Relaxed structures: R-3m BaGeF6(10-10) on P21 HfZrO4(001) [ferroelectric hafnia (100)]

1 cell of BaGeF6(10-10) on 2 of HfZrO4(001), with [1-210] along [110]; the film is strained by +1.2% and −1.8% in the plane and +0.9% along its normal. The learned potential PET-MAD placed the film on the substrate, for up to three pairs of terminations. DFT then relaxed up to 6 Å on each side of the interface, with the rest of the substrate held and the rest of the film rigid, and the same atoms of each slab alone.

The interface (9 Ba, 54 F, 9 Ge, 16 Hf, 64 O and 16 Zr atoms), relaxed in r2SCAN+rVV10:
168
Lattice="5.0394 5.0603 0 -5.0394 5.0603 0 0 0 56" pbc="T T F"
O -0.033 1.251 7.401
O -0.033 6.311 7.401
O -2.488 3.938 7.575
O 2.551 3.938 7.575
Zr -1.22 2.526 8.358
Zr -1.22 7.587 8.358
Zr -3.819 5.111 8.509
Zr 1.22 5.111 8.509
O -2.753 6.674 9.212
O 2.286 6.674 9.212
O -0.081 3.786 9.482
O -0.081 8.847 9.482
O -0.124 1.265 10.005
O -0.124 6.325 10.005
O -2.727 4.186 10.329
O 2.312 4.186 10.329
Hf 1.201 2.529 10.936
Hf 1.201 7.589 10.936
Hf -1.18 5.081 11.254
Hf 3.86 5.081 11.254
O -2.212 6.807 11.83
O 2.828 6.807 11.83
O 0.189 3.791 12.239
O 0.189 8.852 12.239
O 0.182 1.266 12.556
O 0.182 6.327 12.556
O -2.145 4.362 13.042
O 2.894 4.362 13.042
Zr -1.181 2.51 13.573
Zr -1.181 7.57 13.573
Zr -3.864 5.04 13.903
Zr 1.175 5.04 13.903
O -2.9 6.892 14.434
O 2.14 6.892 14.434
O -0.198 3.784 14.976
O -0.198 8.844 14.976
O -0.207 1.252 15.146
O -0.206 6.313 15.146
O -2.866 4.335 15.672
O 2.173 4.335 15.672
Hf 1.164 2.516 16.194
Hf 1.164 7.576 16.194
Hf -1.168 5.046 16.529
Hf 3.871 5.046 16.529
O -2.177 6.865 17.051
O 2.862 6.865 17.051
O 0.202 3.782 17.577
O 0.202 8.843 17.577
O 0.193 1.254 17.746
O 0.193 6.314 17.746
O -2.144 4.362 18.289
O 2.895 4.362 18.289
Zr -1.18 2.51 18.82
Zr -1.18 7.57 18.82
Zr -3.863 5.04 19.15
Zr 1.176 5.04 19.15
O -2.899 6.892 19.68
O 2.141 6.892 19.68
O -0.196 3.784 20.223
O -0.196 8.844 20.223
O -0.205 1.252 20.393
O -0.205 6.313 20.393
O -2.865 4.335 20.918
O 2.174 4.335 20.918
Hf 1.165 2.516 21.44
Hf 1.165 7.576 21.44
Hf -1.167 5.046 21.776
Hf 3.872 5.046 21.776
O -2.176 6.865 22.298
O 2.863 6.865 22.298
O 0.196 3.79 22.781
O 0.199 8.853 22.777
O 0.18 1.253 23.064
O 0.172 6.316 23.074
O -2.161 4.322 23.543
O 2.871 4.327 23.528
Zr -1.177 2.527 24.092
Zr -1.191 7.599 24.096
Zr 1.189 5.042 24.406
Zr -3.828 5.065 24.401
O -2.827 6.816 24.968
O 2.217 6.819 24.981
O -0.112 3.758 25.349
O -0.111 8.854 25.341
O -0.126 1.221 25.876
O -0.111 6.255 25.891
O 2.273 4.225 26.175
O -2.765 4.205 26.25
Hf 1.14 2.652 26.787
Hf 1.285 7.548 26.781
Hf 3.925 4.922 27.019
Hf -1.308 5.167 27.13
O -2.431 6.746 27.642
O 2.648 6.459 27.805
O -0.139 8.466 27.826
O -0.089 3.77 28.003
F 0.264 0.678 28.719
F -2.284 4.804 29.186
F 1.096 8.336 30.014
Ba -1.309 2.486 30.169
Ge -3.797 5.021 30.203
F 1.504 1.7 30.536
F -0.47 6.353 30.88
F 4.684 5.071 31.013
F 2.064 5.752 31.295
F 0.338 4.024 31.615
F -2.842 4.656 31.678
Ge 0.512 5.718 32.216
Ba 3.072 3.177 32.276
F 0.763 7.415 32.816
F -1.184 2.251 32.963
F -0.997 5.683 33.202
F 1.254 1.689 33.609
F 1.42 5.017 33.614
F 4.609 4.925 33.694
Ge -0.358 1.53 34.391
Ba -2.848 4.085 34.382
F 3.063 3.123 35.061
F -0.286 3.192 35.119
F 3.062 6.424 35.125
F 0.443 0.794 35.831
F -1.245 5.788 35.772
F 0.445 7.613 35.767
Ba 1.332 4.913 36.506
Ge -1.187 7.441 36.505
F -2.817 3.967 37.178
F 3.914 4.035 37.236
F -2.818 7.267 37.242
F -0.395 3.396 37.884
F 2.954 6.632 37.889
F -0.397 6.698 37.947
Ba 0.492 0.696 38.623
Ge -2.026 3.224 38.621
F 1.383 4.81 39.295
F -1.966 4.878 39.353
F 1.382 8.11 39.359
F 2.114 2.415 40.006
F 3.805 4.239 40.001
F -1.237 2.481 40.064
Ge 2.173 4.068 40.738
Ba -0.348 6.599 40.74
F 0.543 0.593 41.411
F 0.542 3.893 41.476
F 2.234 5.722 41.47
F -2.075 5.083 42.117
F 1.274 8.319 42.123
F 2.962 3.325 42.181
Ge -3.703 4.91 42.848
Ba -1.183 2.36 42.891
F 1.426 1.493 43.588
F -0.338 6.616 43.646
F -0.291 9.825 43.596
F 0.287 4.186 44.203
F 2.076 5.936 44.226
F -2.913 4.15 44.286
Ba 2.939 3.283 44.992
Ge 0.464 5.782 45.025
F -1.04 2.245 45.683
F -1.164 5.682 45.818
F 0.588 7.404 45.83
F 1.345 1.639 46.447
F 4.591 4.904 46.425
F 1.259 4.95 46.361
Ba -2.798 4.001 47.012
Ge -0.324 1.504 47.207
F -0.247 3.151 47.888
F 3.062 6.469 47.858
F 0.506 0.661 48.549

The strained slab of R-3m BaGeF6(10-10) alone (9 Ba, 54 F and 9 Ge atoms), relaxed in r2SCAN+rVV10:
72
Lattice="5.0394 5.0603 0 -5.0394 5.0603 0 0 0 33.6" pbc="T T F"
F 0.473 0.734 6.901
F -2.081 5.037 7.584
F 1.221 8.364 7.564
Ge -3.735 4.951 8.239
Ba -1.265 2.451 8.421
F 1.435 1.549 9.022
F 4.679 4.814 9.006
F -0.29 6.569 9.078
F 0.38 4.112 9.599
F 2.139 5.836 9.606
F -3.017 4.21 9.761
Ge 0.513 5.732 10.405
Ba 3.078 3.172 10.454
F -1.141 2.297 11.132
F -1.095 5.577 11.21
F 0.699 7.327 11.229
F 1.272 1.689 11.831
F 1.318 4.898 11.784
F 4.59 4.958 11.841
Ba -2.874 4.09 12.545
Ge -0.356 1.542 12.575
F 3.056 3.127 13.239
F -0.292 3.195 13.298
F 3.055 6.427 13.304
F 0.439 7.617 13.945
F 0.436 0.798 14.009
F -1.252 5.792 13.95
Ba 1.325 4.916 14.685
Ge -1.193 7.445 14.683
F -2.823 3.97 15.356
F 3.907 4.039 15.415
F -2.824 7.271 15.42
F -0.401 3.4 16.062
F 2.948 6.636 16.067
F -0.404 6.702 16.126
Ba 0.485 0.7 16.802
Ge -2.033 3.228 16.8
F 1.376 4.814 17.473
F -1.972 4.882 17.532
F 1.375 8.114 17.537
F 2.108 2.419 18.184
F -1.244 2.485 18.243
F 3.798 4.243 18.179
Ge 2.167 4.072 18.917
Ba -0.355 6.603 18.919
F 0.537 0.597 19.59
F 2.227 5.726 19.648
F 0.535 3.897 19.654
F -2.081 5.087 20.296
F 1.268 8.322 20.301
F 2.956 3.328 20.36
Ge -3.71 4.913 21.026
Ba -1.189 2.364 21.07
F 1.42 1.496 21.766
F 4.742 4.769 21.774
F -0.345 6.62 21.824
F 0.281 4.19 22.381
F 2.069 5.94 22.404
F -2.92 4.154 22.464
Ba 2.933 3.287 23.17
Ge 0.458 5.786 23.204
F -1.046 2.249 23.862
F -1.17 5.686 23.997
F 0.581 7.408 24.008
F 1.252 4.954 24.539
F 1.339 1.643 24.625
F 4.585 4.908 24.603
Ba -2.805 4.004 25.19
Ge -0.33 1.508 25.385
F 3.055 6.473 26.036
F -0.254 3.155 26.066
F 0.5 0.665 26.727

The interface (9 Ba, 54 F, 9 Ge, 16 Hf, 64 O and 16 Zr atoms), relaxed in r2SCAN+rVV10:
168
Lattice="5.0394 5.0603 0 -5.0394 5.0603 0 0 0 56" pbc="T T F"
O 0.007 1.216 7.406
O 0.007 6.276 7.406
O -2.554 3.902 7.596
O 2.485 3.902 7.596
Hf 1.207 2.496 8.335
Hf 1.207 7.556 8.335
Hf -1.23 5.092 8.518
Hf 3.81 5.092 8.518
O -2.33 6.633 9.202
O 2.71 6.633 9.202
O 0.101 3.769 9.443
O 0.101 8.83 9.443
O 0.096 1.246 9.989
O 0.096 6.306 9.989
O -2.263 4.206 10.331
O 2.776 4.206 10.331
Zr -1.208 2.51 10.946
Zr -1.208 7.57 10.946
Zr -3.85 5.065 11.237
Zr 1.189 5.065 11.237
O -2.867 6.83 11.827
O 2.172 6.829 11.827
O -0.178 3.786 12.261
O -0.178 8.846 12.261
O -0.197 1.26 12.565
O -0.196 6.321 12.565
O -2.868 4.335 13.043
O 2.172 4.335 13.043
Hf 1.163 2.516 13.565
Hf 1.163 7.576 13.565
Hf -1.169 5.046 13.901
Hf 3.87 5.046 13.901
O -2.179 6.865 14.423
O 2.861 6.865 14.423
O 0.201 3.782 14.948
O 0.201 8.843 14.948
O 0.192 1.254 15.118
O 0.192 6.314 15.118
O -2.145 4.362 15.661
O 2.894 4.362 15.661
Zr -1.181 2.51 16.191
Zr -1.181 7.57 16.191
Zr -3.864 5.04 16.521
Zr 1.175 5.04 16.521
O -2.9 6.892 17.052
O 2.14 6.892 17.052
O -0.198 3.784 17.595
O -0.198 8.844 17.595
O -0.207 1.252 17.765
O -0.206 6.313 17.765
O -2.866 4.335 18.29
O 2.173 4.335 18.29
Hf 1.164 2.516 18.812
Hf 1.164 7.576 18.812
Hf -1.168 5.046 19.148
Hf 3.871 5.046 19.148
O -2.177 6.865 19.669
O 2.862 6.865 19.669
O 0.202 3.782 20.195
O 0.202 8.843 20.195
O 0.193 1.254 20.365
O 0.193 6.314 20.365
O -2.144 4.362 20.908
O 2.895 4.362 20.908
Zr -1.18 2.51 21.438
Zr -1.18 7.57 21.438
Zr -3.863 5.04 21.768
Zr 1.176 5.04 21.768
O -2.899 6.892 22.299
O 2.141 6.892 22.299
O -0.189 3.792 22.782
O -0.189 8.851 22.795
O -0.187 1.254 23.092
O -0.194 6.312 23.082
O -2.848 4.296 23.541
O 2.199 4.304 23.53
Hf 1.179 2.545 24.079
Hf 1.165 7.595 24.08
Hf 3.856 5.05 24.416
Hf -1.206 5.072 24.405
O -2.258 6.783 24.964
O 2.777 6.793 24.98
O 0.125 3.798 25.32
O 0.147 8.841 25.352
O 0.088 1.219 25.842
O 0.114 6.289 25.832
O -2.229 4.242 26.236
O 2.806 4.248 26.166
Zr -1.288 2.503 26.786
Zr -1.144 7.695 26.802
Zr 1.129 4.931 26.998
Zr -3.75 5.169 27.078
O -2.663 6.785 27.63
O 0.149 3.434 27.828
O 2.373 6.492 27.821
O 0.088 8.852 28.009
F -0.318 5.792 28.686
F -2.778 4.859 29.195
F -1.118 3.326 29.992
Ge -1.265 5.073 30.19
Ba 1.294 7.593 30.172
F -1.514 6.814 30.538
F 0.454 1.35 30.881
F 0.347 5.115 30.975
F 2.961 5.803 31.298
F -0.351 9.139 31.61
F -2.194 4.702 31.68
Ge -0.525 0.711 32.216
Ba 1.954 3.23 32.273
F -0.776 2.406 32.82
F 1.17 7.364 32.96
F -4.053 5.736 33.199
F 3.611 5.068 33.615
F -1.269 6.804 33.607
F 0.415 4.981 33.683
Ba -2.205 4.138 34.38
Ge 0.343 6.644 34.388
F 1.961 3.177 35.058
F 1.963 6.477 35.122
F 0.271 8.305 35.116
F -0.46 2.606 35.764
F -3.809 5.842 35.769
F -0.458 5.908 35.827
Ge 1.171 2.435 36.501
Ba 3.692 4.966 36.503
F -2.238 4.02 37.175
F 1.111 4.088 37.233
F -2.237 7.321 37.239
F 0.382 1.691 37.944
F 2.07 6.685 37.886
F 0.38 8.51 37.88
Ge -3.028 3.278 38.618
Ba -0.507 5.809 38.62
F -3.089 4.932 39.35
F 3.641 4.863 39.291
F -1.397 3.104 39.356
F 1.22 4.293 39.997
F -2.129 7.529 40.002
F 1.222 7.595 40.061
Ba 0.333 1.593 40.737
Ge 2.851 4.121 40.735
F -0.558 5.707 41.408
F 2.79 5.775 41.467
F -0.557 9.007 41.472
F -1.29 3.312 42.119
F -2.98 5.136 42.114
F 2.062 3.378 42.178
Ge -1.351 4.963 42.844
Ba 1.167 7.474 42.888
F 0.323 1.609 43.643
F 0.276 4.818 43.593
F -1.441 6.606 43.585
F 2.948 5.99 44.222
F -0.303 9.3 44.199
F -2.142 4.204 44.282
Ge -0.479 0.775 45.022
Ba 2.085 3.337 44.989
F 1.025 7.359 45.68
F -0.603 2.397 45.827
F -3.891 5.735 45.815
F 0.433 4.958 46.422
F 3.765 5.004 46.357
F -1.361 6.753 46.444
Ba -2.256 4.054 47.009
Ge 0.309 6.618 47.204
F 1.963 6.522 47.854
F 0.232 8.265 47.884
F -0.521 5.775 48.546
